Relaxed structures from a DFT study of an O vacancy holding one H in amorphous InGaZnO4 (cooled at 270 K/ps)

They can include metastable forms and reference structures, such as a clean host or a free molecule. Learned potentials proposed many of the starting structures, and made any amorphous part.

A periodic cell (Ga24HIn24O95Zn24, charge +1), relaxed in r2SCAN:
168
Lattice="12.9558 0 0 0 12.9558 0 0 0 12.9558" pbc="T T T"
O 4.489 4.414 0.161
Ga 9.992 5.041 0.32
O 9.393 6.766 0.259
Zn 4.611 11.961 0.324
O 10.524 1.377 0.602
Zn 7.473 3.438 0.597
Zn 4.423 2.192 0.7
Ga 1.964 10.802 0.878
Ga 5.178 5.996 1
O 5.999 10.567 0.954
O 7.881 12.774 1.072
O 11.586 4.554 1.152
Zn 12.371 0.117 1.288
O 2.532 1.487 1.263
O 9.769 9.727 1.328
O 9.174 3.771 1.351
In 0.326 5.731 1.412
O 3.647 6.986 1.366
O 1.721 4.201 1.492
O 12.149 7.695 1.466
O 4.913 0.305 1.686
Zn 9.95 7.816 1.737
O 0.504 11.458 1.687
O 6.161 2.599 1.798
Ga 10.82 2.847 1.807
O 12.536 1.917 2.036
In 11.8 10.246 1.967
O 3.276 10.315 2.055
Zn 9.066 11.452 2.062
Ga 6.613 0.78 2.172
Ga 1.28 2.549 2.153
O 6.141 5.431 2.446
O 10.855 12.126 2.401
Zn 3.707 8.391 2.668
Ga 6.073 10.284 2.834
O 5.656 8.531 2.922
Zn 3.346 0.648 2.955
Ga 5.735 3.786 3.239
O 7.78 10.783 3.316
O 0.959 6.261 3.354
O 10.31 2.398 3.548
O 10.228 7.122 3.454
Zn 10.801 0.549 3.689
O 3.97 3.987 3.659
Zn 2.727 5.537 3.826
Zn 6.149 6.887 3.791
In 12.281 7.448 3.781
O 12.411 9.51 3.791
O 7.245 0.648 3.878
O 1.668 2.145 3.921
Ga 3.213 10.828 3.878
O 5.016 11.342 3.946
O 2.258 12.34 4.088
O 4.471 1.527 4.339
O 3.001 9.092 4.437
O 7.104 3.483 4.467
O 4.345 6.583 4.698
Ga 3.142 2.783 4.926
Ga 8.043 1.909 4.994
Ga 8.336 11.25 4.975
Zn 11.178 3.058 5.115
O 7.511 6.675 5.079
O 9.466 12.756 5.112
In 9.324 7.691 5.239
In 5.527 0.003 5.271
In 1.147 0.571 5.401
O 12.001 0.891 5.391
O 9.34 9.797 5.505
O 2.395 4.51 5.612
In 8.133 4.773 5.721
Ga 4.01 8.169 5.665
Zn 12.373 9.651 5.667
O 11.542 7.73 5.836
O 9.347 2.85 6.011
O 12.17 4.285 6.171
O 7.06 11.644 6.25
O 2.502 1.766 6.426
Zn 4.011 5.496 6.383
O 9.768 5.868 6.425
O 5.37 9.205 6.359
Ga 10.838 12.775 6.365
O 6.883 1.458 6.494
Ga 0.988 4.509 6.808
Ga 11.563 6.096 6.841
O 11.468 11.117 6.781
O 4.263 12.355 6.821
O 0.883 9.507 6.918
O 3.214 7.187 7.011
O 0.358 6.188 7.42
O 8.459 8.167 7.497
Ga 6.632 8.475 7.525
In 9.812 9.846 7.54
O 0.98 12.601 7.493
O 4.852 4.406 7.69
O 7.445 4.681 7.672
In 7.788 12.865 7.733
O 9.877 0.529 7.829
Zn 10.411 2.485 7.778
In 1.524 7.864 7.91
In 4.73 10.696 7.906
In 6.251 2.778 8.025
In 3.043 0.597 8.107
Zn 8.799 6.262 8.235
O 5.689 7.091 8.241
O 1.74 3.785 8.297
In 0.073 10.713 8.367
O 12.182 2.143 8.612
O 11.407 9.288 8.712
Ga 0.102 0.587 8.843
O 3.359 9.399 8.83
O 6.386 9.794 8.834
O 10.683 6.413 8.866
O 8.821 11.197 8.882
O 4.425 2.025 8.964
O 9.733 3.713 9.031
Ga 6.304 5.489 8.998
O 7.146 1.078 9.316
In 3.555 4.019 9.297
O 4.018 12.11 9.546
In 4.162 7.604 9.629
O 11.988 12.21 9.628
O 1.639 1.07 9.801
O 2.075 7.097 9.76
O 7.758 6.332 9.925
Ga 10.992 7.97 9.871
In 9.98 12.609 9.903
In 0.668 3.112 9.962
O 6.566 3.706 10.003
Ga 10.768 4.891 9.99
Zn 7.838 9.887 10.045
O 4.772 5.607 10.225
O 1.024 10.486 10.205
O 12.54 4.835 10.285
In 5.287 0.717 10.48
In 8.493 2.967 10.557
Ga 0.92 6.051 10.738
In 3.03 10.515 10.665
O 9.505 8.62 10.784
O 2.209 4.466 10.871
O 12.395 7.408 10.864
O 10.052 1.387 10.98
Zn 12.784 11.369 11.405
O 9.774 4.554 11.505
O 4.134 8.782 11.502
Zn 5.71 4.502 11.601
In 8.023 7.226 11.738
O 3.979 1.674 11.84
O 5.89 12.183 11.769
O 7.456 9.617 11.926
O 9.05 11.904 11.873
Zn 11.787 1.661 12.025
O 0.504 2.563 11.962
In 1.958 0.953 12.092
O 7.687 1.972 12.222
Zn 9.821 9.924 12.298
O 0.007 0.032 12.352
H 7.129 4.705 12.538
O 11.756 10.151 12.527
O 2.832 11.813 12.469
O 1.3 6.468 12.574
In 12.859 8.374 12.567
Ga 7.275 11.406 12.637
Ga 9.033 0.777 12.661
Zn 2.56 4.388 12.735
Zn 2.904 7.772 12.73
O 6.182 7.091 12.803
Zn 5.688 8.966 12.751
O 1.705 9.29 12.834

A periodic cell (Ga24HIn24O95Zn24, charge +1), relaxed in HSE06:
168
Lattice="12.9558 0 0 0 12.9558 0 0 0 12.9558" pbc="T T T"
O 4.505 4.434 0.149
Ga 10.01 5.043 0.322
O 9.385 6.754 0.271
Zn 4.609 11.971 0.329
O 10.534 1.385 0.582
Zn 7.491 3.442 0.624
Zn 4.427 2.16 0.696
Ga 1.962 10.79 0.872
Ga 5.196 6.014 0.978
O 6.001 10.578 0.956
O 11.604 4.553 1.135
O 7.882 12.792 1.076
Zn 12.387 0.115 1.281
O 2.539 1.478 1.253
O 3.681 7.014 1.348
O 9.787 9.735 1.346
O 9.201 3.775 1.35
In 0.336 5.718 1.405
O 1.726 4.195 1.476
O 12.157 7.662 1.457
O 4.923 0.312 1.696
Zn 9.949 7.819 1.734
O 0.501 11.441 1.676
O 6.16 2.606 1.809
Ga 10.85 2.845 1.79
O 12.563 1.921 1.993
In 11.794 10.267 1.982
Ga 1.298 2.546 2.14
O 3.267 10.317 2.056
Zn 9.072 11.47 2.067
Ga 6.617 0.791 2.185
O 6.132 5.443 2.436
O 10.865 12.142 2.39
Zn 3.733 8.405 2.666
Ga 6.081 10.298 2.832
O 5.673 8.55 2.943
Zn 3.339 0.645 2.967
Ga 5.725 3.809 3.231
O 0.949 6.252 3.343
O 7.783 10.801 3.319
O 10.239 7.126 3.45
O 10.363 2.407 3.526
Zn 10.793 0.55 3.705
O 3.969 3.976 3.677
Zn 2.719 5.526 3.841
Zn 6.157 6.892 3.79
In 12.284 7.448 3.752
O 12.402 9.5 3.784
O 7.245 0.68 3.893
O 1.679 2.124 3.906
Ga 3.215 10.824 3.875
O 5.014 11.346 3.943
O 2.252 12.325 4.1
O 4.462 1.505 4.362
O 3.013 9.094 4.44
O 7.073 3.528 4.484
O 4.351 6.584 4.701
Ga 3.135 2.764 4.926
Ga 7.973 1.958 5.018
Ga 8.348 11.23 4.981
Zn 11.161 3.082 5.102
O 7.538 6.676 5.06
O 9.504 12.696 5.096
In 9.341 7.681 5.227
In 5.522 12.946 5.277
In 1.144 0.555 5.399
O 12.012 0.856 5.401
O 9.318 9.764 5.534
O 2.391 4.494 5.616
In 8.126 4.794 5.74
Ga 4.014 8.167 5.665
Zn 12.373 9.629 5.671
O 11.556 7.709 5.806
O 9.327 2.861 5.99
O 12.169 4.294 6.159
O 7.074 11.669 6.237
O 2.484 1.747 6.421
Zn 4.004 5.489 6.381
O 9.768 5.883 6.432
O 5.356 9.203 6.383
Ga 10.843 12.745 6.364
O 6.862 1.475 6.512
Ga 0.982 4.508 6.805
Ga 11.567 6.093 6.818
O 11.457 11.088 6.794
O 4.279 12.356 6.844
O 0.862 9.481 6.948
O 3.209 7.183 6.999
O 0.353 6.182 7.415
O 8.439 8.177 7.535
O 0.973 12.582 7.493
Ga 6.619 8.495 7.555
In 9.799 9.834 7.559
O 4.855 4.41 7.702
O 7.436 4.691 7.674
In 7.777 12.867 7.73
O 9.864 0.52 7.81
Zn 10.401 2.467 7.795
In 1.527 7.84 7.903
In 4.706 10.691 7.917
In 3.036 0.595 8.099
In 6.236 2.772 8.052
O 1.738 3.787 8.289
Zn 8.795 6.281 8.25
O 5.685 7.118 8.287
In 0.056 10.701 8.373
O 12.188 2.128 8.61
O 11.383 9.289 8.737
Ga 0.108 0.574 8.839
O 3.365 9.391 8.846
O 6.384 9.841 8.827
O 10.677 6.418 8.883
O 8.828 11.208 8.881
O 4.402 2.031 8.964
O 9.74 3.706 9.045
Ga 6.293 5.491 8.992
O 7.085 1.041 9.295
In 3.545 4.019 9.287
O 3.995 12.103 9.546
O 11.977 12.211 9.622
In 4.148 7.599 9.651
O 1.642 1.067 9.781
O 2.069 7.092 9.753
In 0.671 3.109 9.942
O 7.748 6.305 9.94
Ga 10.986 7.966 9.893
In 9.979 12.618 9.893
O 6.582 3.693 10
Ga 10.78 4.894 9.983
Zn 7.821 9.926 10.054
O 4.763 5.595 10.214
O 1.024 10.5 10.194
O 12.55 4.831 10.268
In 5.255 0.696 10.462
In 8.508 3.012 10.586
Ga 0.921 6.045 10.74
In 3.017 10.514 10.659
O 9.496 8.595 10.811
O 2.209 4.462 10.857
O 12.392 7.401 10.881
O 10.046 1.389 10.959
Zn 12.772 11.355 11.404
O 9.788 4.579 11.503
O 4.129 8.79 11.5
Zn 5.717 4.501 11.587
In 8.043 7.191 11.736
O 3.972 1.649 11.836
O 5.886 12.213 11.78
O 0.511 2.541 11.919
O 7.472 9.667 11.931
O 9.05 11.929 11.873
Zn 11.795 1.641 12.011
In 1.957 0.95 12.079
O 7.718 2 12.227
O 0.026 0.02 12.345
Zn 9.805 9.929 12.309
H 7.142 4.718 12.539
O 11.747 10.135 12.521
O 2.832 11.795 12.466
Ga 9.044 0.79 12.648
O 1.307 6.454 12.572
In 12.844 8.367 12.579
Ga 7.27 11.441 12.643
Zn 2.581 4.408 12.724
Zn 2.892 7.78 12.73
Zn 5.711 8.983 12.725
O 6.211 7.109 12.791
O 1.681 9.281 12.837

A periodic cell (Ga24HIn24O95Zn24, net moment 1 μB), relaxed in r2SCAN:
168
Lattice="12.9558 0 0 0 12.9558 0 0 0 12.9558" pbc="T T T"
O 5.908 6.94 0.031
O 1.706 9.251 0.061
O 4.232 4.206 0.31
Zn 7.384 3.38 0.439
Ga 9.862 4.986 0.364
Zn 4.658 11.932 0.358
O 10.521 1.41 0.542
O 9.195 6.678 0.553
Zn 4.381 2.237 0.674
O 6.028 10.527 0.942
Ga 1.993 10.823 0.927
O 7.889 12.757 1.042
Ga 4.77 5.748 1.063
Zn 12.319 0.154 1.235
O 11.46 4.519 1.243
O 2.436 1.415 1.273
O 9.792 9.677 1.273
O 9.028 3.698 1.389
In 0.258 5.684 1.387
O 1.551 4.097 1.479
O 3.444 6.938 1.514
O 12.184 7.687 1.475
In 7.38 7.131 1.587
O 4.915 0.342 1.669
O 0.517 11.529 1.669
O 6.192 2.603 1.786
Ga 10.667 2.787 1.841
Zn 10.156 7.794 1.799
In 11.814 10.284 1.882
Zn 9.022 11.382 1.988
Ga 6.642 0.778 2.126
O 3.336 10.338 2.084
O 12.398 1.87 2.238
Ga 1.183 2.465 2.188
O 10.813 12.104 2.283
O 6.066 5.507 2.428
Zn 3.717 8.414 2.681
Ga 6.136 10.269 2.806
Zn 3.37 0.683 2.942
O 5.773 8.442 2.853
Ga 5.827 3.752 3.236
O 1.054 6.244 3.264
O 7.86 10.669 3.358
O 10.049 2.182 3.562
O 10.467 7.288 3.609
Zn 10.829 0.389 3.675
O 4.076 4.06 3.69
O 7.309 0.652 3.827
In 12.548 7.582 3.756
O 12.48 9.645 3.758
O 1.743 2.128 3.922
Zn 2.74 5.541 3.854
Ga 3.314 10.858 3.901
O 5.118 11.336 3.939
Zn 5.951 6.854 4.076
O 2.343 12.351 4.115
O 4.545 1.563 4.32
O 7.257 3.521 4.381
O 3.026 9.126 4.441
Ga 8.27 1.953 4.788
O 7.656 6.583 4.794
Ga 3.222 2.805 4.91
O 4.234 6.673 4.857
Zn 11.263 2.773 5.022
Ga 8.41 11.178 5.021
O 9.548 12.675 5.143
In 9.302 7.747 5.236
In 5.65 0.056 5.256
O 12.057 0.805 5.32
In 1.222 0.56 5.419
O 2.469 4.491 5.647
O 9.489 9.789 5.608
Zn 12.6 9.876 5.6
In 8.341 4.772 5.653
O 12.423 4.03 5.822
O 12.404 7.443 5.845
Ga 3.85 8.274 5.849
O 9.488 2.91 5.988
O 7.11 11.674 6.229
O 9.993 5.951 6.272
O 5.317 9.293 6.344
O 7.043 1.554 6.416
O 2.54 1.803 6.422
Ga 11.793 5.75 6.384
Ga 10.922 12.72 6.404
Zn 3.952 5.568 6.528
O 11.59 11.09 6.84
Ga 1.11 4.165 6.867
O 1.063 9.554 6.855
O 4.434 12.465 6.878
O 2.951 7.241 7.11
O 8.442 8.09 7.37
O 7.542 4.907 7.539
Ga 6.596 8.469 7.459
O 1.065 12.61 7.49
In 7.953 0.021 7.629
In 0.929 7.609 7.595
O 4.902 4.408 7.712
O 0.182 5.64 7.654
In 9.883 9.78 7.712
O 10.046 0.632 7.795
Zn 10.524 2.532 7.801
O 5.499 7.056 7.83
In 6.35 2.813 7.987
In 4.967 10.812 7.994
In 3.124 0.655 8.137
Zn 8.767 6.274 8.285
O 2 3.631 8.36
In 0.249 10.656 8.384
O 12.355 2.193 8.51
O 11.712 8.957 8.454
O 8.901 11.342 8.633
Ga 0.141 0.569 8.841
Ga 6.203 5.589 8.758
O 3.521 9.567 8.838
O 6.538 9.663 8.861
O 4.549 2.042 9
O 9.769 3.711 9.041
O 10.422 6.413 9.16
O 7.26 1.162 9.278
In 3.835 7.586 9.293
In 3.767 3.988 9.517
O 1.739 7.219 9.582
O 4.11 12.184 9.572
O 12.028 12.166 9.589
O 1.665 1.029 9.825
O 6.649 3.911 9.83
O 7.403 6.74 9.896
Ga 11.018 7.986 9.866
In 9.986 12.525 9.901
In 0.757 3.139 9.953
Ga 10.738 4.88 10.105
O 4.749 5.829 10.129
Zn 7.703 8.732 10.181
O 1.094 10.506 10.274
O 12.515 4.767 10.406
O 9.668 9.097 10.388
In 5.388 0.759 10.522
In 8.44 2.914 10.466
Ga 0.849 6.082 10.723
In 3.131 10.547 10.669
O 2.225 4.554 10.849
O 10.08 1.349 10.93
O 12.236 7.321 11.011
Zn 6.463 5.818 11.376
Zn 12.774 11.376 11.403
O 4.064 8.733 11.505
O 9.73 4.419 11.579
O 3.961 1.635 11.825
O 5.889 12.164 11.772
O 9.057 11.907 11.852
Zn 11.794 1.719 11.957
O 0.582 2.572 11.97
O 7.49 9.524 11.98
In 1.973 0.886 12.086
O 7.64 1.9 12.13
Zn 9.758 9.834 12.213
O 12.925 0.066 12.32
H 7.02 4.684 12.486
Zn 5.707 8.909 12.543
O 11.754 10.146 12.517
Ga 7.3 11.319 12.512
O 2.863 11.786 12.493
Ga 9.031 0.75 12.612
O 1.266 6.478 12.562
In 12.896 8.392 12.564
Zn 2.357 4.172 12.699
Zn 2.899 7.742 12.76

A periodic cell (Ga24HIn24O95Zn24, net moment 1 μB), relaxed in HSE06:
168
Lattice="12.9558 0 0 0 12.9558 0 0 0 12.9558" pbc="T T T"
O 5.896 6.946 0.029
O 1.674 9.239 0.076
O 4.241 4.209 0.32
Zn 4.65 11.98 0.339
Zn 7.393 3.379 0.45
Ga 9.877 4.978 0.357
O 10.523 1.413 0.53
O 9.218 6.667 0.55
Zn 4.374 2.231 0.682
O 6.001 10.56 0.947
Ga 1.99 10.811 0.925
O 7.887 12.772 1.048
Ga 4.772 5.755 1.065
Zn 12.338 0.153 1.232
O 11.47 4.505 1.231
O 2.434 1.402 1.272
O 9.822 9.683 1.307
O 9.042 3.703 1.383
In 0.264 5.653 1.38
O 1.548 4.075 1.45
O 3.449 6.94 1.514
In 7.396 7.118 1.541
O 12.188 7.62 1.464
O 4.92 0.359 1.681
O 0.525 11.527 1.673
O 6.203 2.611 1.802
Ga 10.677 2.785 1.831
Zn 10.168 7.787 1.798
In 11.822 10.31 1.903
Zn 9.031 11.397 1.991
Ga 6.645 0.789 2.139
O 3.311 10.333 2.102
O 12.411 1.867 2.222
Ga 1.193 2.455 2.185
O 10.823 12.117 2.286
O 6.07 5.513 2.419
Zn 3.716 8.421 2.688
Ga 6.116 10.291 2.802
O 5.748 8.475 2.863
Zn 3.364 0.671 2.957
Ga 5.84 3.772 3.237
O 1.046 6.214 3.256
O 7.838 10.707 3.344
O 10.069 2.211 3.554
O 10.475 7.298 3.612
Zn 10.829 0.418 3.669
O 4.092 4.044 3.71
In 12.552 7.562 3.728
O 12.498 9.616 3.741
O 7.304 0.682 3.845
O 1.748 2.123 3.922
Zn 2.745 5.528 3.861
Ga 3.299 10.853 3.91
O 5.098 11.346 3.947
Zn 5.978 6.885 4.041
O 2.326 12.341 4.137
O 4.532 1.534 4.347
O 7.254 3.553 4.402
O 3.027 9.129 4.464
Ga 8.242 1.985 4.813
O 7.654 6.588 4.823
O 4.261 6.673 4.844
Ga 3.225 2.786 4.917
Zn 11.259 2.794 5.022
Ga 8.412 11.193 4.999
O 9.572 12.66 5.115
In 9.294 7.745 5.217
In 5.647 0.046 5.268
O 12.066 0.818 5.328
In 1.218 0.559 5.426
O 2.481 4.479 5.649
O 9.459 9.779 5.58
Zn 12.595 9.817 5.603
In 8.345 4.79 5.68
O 12.423 4.059 5.817
O 12.434 7.46 5.816
Ga 3.884 8.268 5.838
O 9.482 2.922 5.983
O 7.135 11.7 6.218
O 10.007 5.974 6.25
O 7.041 1.566 6.437
O 2.543 1.777 6.425
Ga 11.801 5.785 6.362
O 5.327 9.291 6.365
Ga 10.925 12.72 6.384
Zn 3.985 5.56 6.502
Ga 1.102 4.195 6.849
O 11.583 11.085 6.804
O 1.037 9.535 6.898
O 4.47 12.461 6.915
O 2.986 7.233 7.092
O 8.442 8.117 7.373
Ga 6.599 8.469 7.48
O 1.05 12.599 7.49
In 7.946 0.021 7.638
O 7.565 4.946 7.552
O 0.19 5.673 7.627
In 0.991 7.595 7.582
O 4.918 4.393 7.702
In 9.856 9.804 7.663
O 10.032 0.613 7.774
Zn 10.517 2.507 7.823
O 5.508 7.052 7.843
In 6.326 2.781 8.012
In 4.959 10.797 8.015
In 3.117 0.634 8.135
O 1.971 3.641 8.341
Zn 8.758 6.324 8.31
In 0.196 10.651 8.383
O 12.347 2.17 8.535
O 11.624 9.014 8.468
O 8.905 11.342 8.635
Ga 0.148 0.555 8.848
Ga 6.214 5.574 8.755
O 3.543 9.543 8.856
O 6.54 9.673 8.867
O 4.518 2.044 9.008
O 9.778 3.694 9.058
O 10.417 6.422 9.18
O 7.214 1.131 9.271
In 3.857 7.57 9.286
In 3.737 3.998 9.469
O 1.779 7.184 9.556
O 4.09 12.165 9.577
O 12.016 12.163 9.59
O 1.673 1.025 9.81
O 6.672 3.892 9.806
In 0.748 3.139 9.938
O 7.385 6.751 9.899
Ga 11.002 8.002 9.875
In 9.981 12.507 9.905
Ga 10.742 4.881 10.098
O 4.747 5.806 10.109
Zn 7.702 8.751 10.21
O 1.089 10.513 10.246
O 12.522 4.781 10.379
In 5.351 0.741 10.506
In 8.448 2.927 10.477
O 9.657 9.057 10.485
Ga 0.856 6.087 10.707
In 3.11 10.53 10.663
O 2.227 4.537 10.828
O 10.068 1.323 10.917
O 12.293 7.373 10.961
Zn 6.448 5.83 11.372
Zn 12.782 11.353 11.411
O 4.042 8.743 11.521
O 9.745 4.421 11.575
O 3.955 1.594 11.841
O 5.898 12.196 11.773
Zn 11.789 1.691 11.945
O 0.57 2.548 11.927
O 9.052 11.903 11.866
O 7.45 9.541 12
In 1.967 0.885 12.077
O 7.669 1.919 12.13
O 12.94 0.05 12.316
Zn 9.772 9.842 12.257
H 7.028 4.694 12.48
Ga 7.286 11.33 12.516
O 2.854 11.767 12.488
Ga 9.032 0.75 12.609
O 1.261 6.455 12.552
In 12.878 8.365 12.585
Zn 5.676 8.932 12.568
O 11.776 10.134 12.551
Zn 2.382 4.188 12.683
Zn 2.876 7.743 12.768

A periodic cell (Ga24HIn24O95Zn24, charge -1), relaxed in r2SCAN:
168
Lattice="12.9558 0 0 0 12.9558 0 0 0 12.9558" pbc="T T T"
O 10.727 7.039 0.034
O 4.358 4.261 0.129
O 5.709 6.914 0.092
Ga 10.426 5.238 0.209
Zn 4.636 11.95 0.328
O 10.501 1.542 0.586
Zn 4.445 2.195 0.661
Zn 7.691 3.486 0.661
Ga 1.902 10.694 0.782
O 6.003 10.557 0.902
Ga 4.616 5.793 1.149
O 7.927 12.816 1.085
O 11.88 4.543 1.167
In 7.506 6.596 1.193
Zn 12.401 0.071 1.28
O 2.522 1.467 1.282
O 9.356 4.144 1.313
O 9.782 9.688 1.337
O 1.801 4.15 1.515
In 0.602 5.842 1.542
O 3.197 6.904 1.521
O 4.946 0.369 1.645
Zn 9.777 7.731 1.647
O 12.815 7.94 1.694
O 0.515 11.414 1.656
O 6.273 2.645 1.795
Ga 10.917 2.979 1.79
In 11.825 10.172 1.971
O 3.234 10.273 1.974
Zn 9.079 11.427 1.977
Ga 6.666 0.799 2.136
O 12.56 1.855 2.063
Ga 1.285 2.53 2.204
O 10.868 12.133 2.349
O 5.978 5.451 2.423
Zn 3.659 8.401 2.635
O 5.633 8.515 2.839
Ga 6.076 10.293 2.769
Zn 3.396 0.69 2.942
Ga 5.749 3.714 3.277
O 7.779 10.783 3.273
O 10.377 7.245 3.375
O 10.355 2.489 3.499
Zn 10.826 0.618 3.586
O 0.966 6.137 3.596
O 4.006 4.029 3.699
In 12.42 7.564 3.802
Ga 3.17 10.864 3.775
O 7.206 0.657 3.876
Zn 6.091 6.946 3.884
O 12.393 9.643 3.887
O 4.986 11.348 3.867
O 1.674 2.215 3.986
Zn 2.764 5.594 4.052
O 2.283 12.4 4.074
O 4.505 1.564 4.34
O 7.172 3.482 4.429
O 2.966 9.146 4.376
O 4.384 6.663 4.766
O 7.639 6.623 4.878
Ga 8.367 11.287 4.917
Ga 8.068 1.877 5
Ga 3.178 2.815 4.987
O 9.448 12.856 5.042
Zn 11.228 3.076 5.109
In 9.405 7.733 5.156
O 11.999 0.963 5.347
In 5.515 12.933 5.267
In 1.143 0.611 5.411
O 9.387 9.85 5.468
O 2.502 4.515 5.732
In 8.193 4.761 5.707
Ga 3.914 8.277 5.667
O 11.574 7.721 5.815
Zn 12.269 9.681 5.755
O 9.382 2.865 5.981
O 12.203 4.311 6.196
O 7.081 11.665 6.186
Ga 10.807 12.866 6.324
O 2.577 1.711 6.434
O 9.78 5.911 6.415
O 5.311 9.26 6.395
O 6.881 1.489 6.484
Zn 4.142 5.678 6.57
Ga 1.027 4.578 6.842
Ga 11.588 6.121 6.845
O 3.003 7.248 6.845
O 11.405 11.219 6.771
O 0.885 9.551 6.916
O 4.37 12.336 6.925
O 8.37 8.209 7.332
O 0.36 6.215 7.498
Ga 6.54 8.354 7.485
O 0.941 12.663 7.491
O 7.444 4.638 7.63
In 9.671 9.921 7.569
O 4.837 4.309 7.691
In 7.784 12.917 7.693
O 9.87 0.617 7.792
Zn 10.414 2.521 7.805
O 5.512 6.882 7.894
In 1.501 7.945 8.008
In 3.039 0.563 8.142
In 6.281 2.784 8.081
In 4.767 10.655 8.053
Zn 8.831 6.353 8.182
O 1.744 3.755 8.299
In 12.954 10.767 8.313
O 11.416 9.239 8.435
O 12.176 2.159 8.672
O 10.713 6.439 8.831
O 8.68 11.306 8.757
Ga 0.051 0.572 8.9
O 3.288 9.376 8.854
O 4.425 2.009 9.004
O 9.743 3.778 9.028
Ga 6.36 5.519 8.963
O 6.171 9.309 9.071
O 7.136 1.126 9.321
In 3.571 4.037 9.299
In 4.309 7.677 9.627
O 4.004 12.053 9.601
O 11.88 12.21 9.627
O 7.649 6.678 9.693
O 2.261 6.965 9.675
O 1.614 1.048 9.822
Ga 11.101 8.036 9.759
In 9.857 12.562 9.916
In 0.667 3.122 9.962
Ga 10.796 4.953 9.974
O 6.653 3.837 10.068
O 0.999 10.691 10.118
O 4.843 5.679 10.204
Zn 7.731 8.562 10.249
O 12.565 4.876 10.33
In 5.272 0.699 10.478
In 8.555 3.019 10.596
O 12.68 7.636 10.561
O 9.665 8.811 10.551
Ga 0.985 6.094 10.665
In 2.928 10.435 10.726
O 2.231 4.439 10.838
O 10.052 1.385 10.96
Zn 12.67 11.285 11.409
O 9.878 4.583 11.52
O 4.124 8.747 11.548
Zn 5.745 4.747 11.683
O 3.936 1.611 11.838
O 5.915 12.231 11.79
O 9.022 11.965 11.874
Zn 11.796 1.67 12.033
O 0.586 2.558 11.995
O 7.49 9.5 11.98
In 1.949 0.849 12.086
O 12.911 0.01 12.319
O 7.746 2.072 12.281
Zn 9.758 9.627 12.291
O 1.239 6.461 12.509
O 11.712 10.06 12.532
Ga 7.305 11.303 12.462
O 2.841 11.789 12.482
In 12.643 8.169 12.57
O 1.6 9.308 12.578
Ga 9.035 0.791 12.679
Zn 2.32 4.011 12.656
H 7.119 4.798 12.708
Zn 2.787 7.775 12.7
Zn 5.754 8.851 12.713
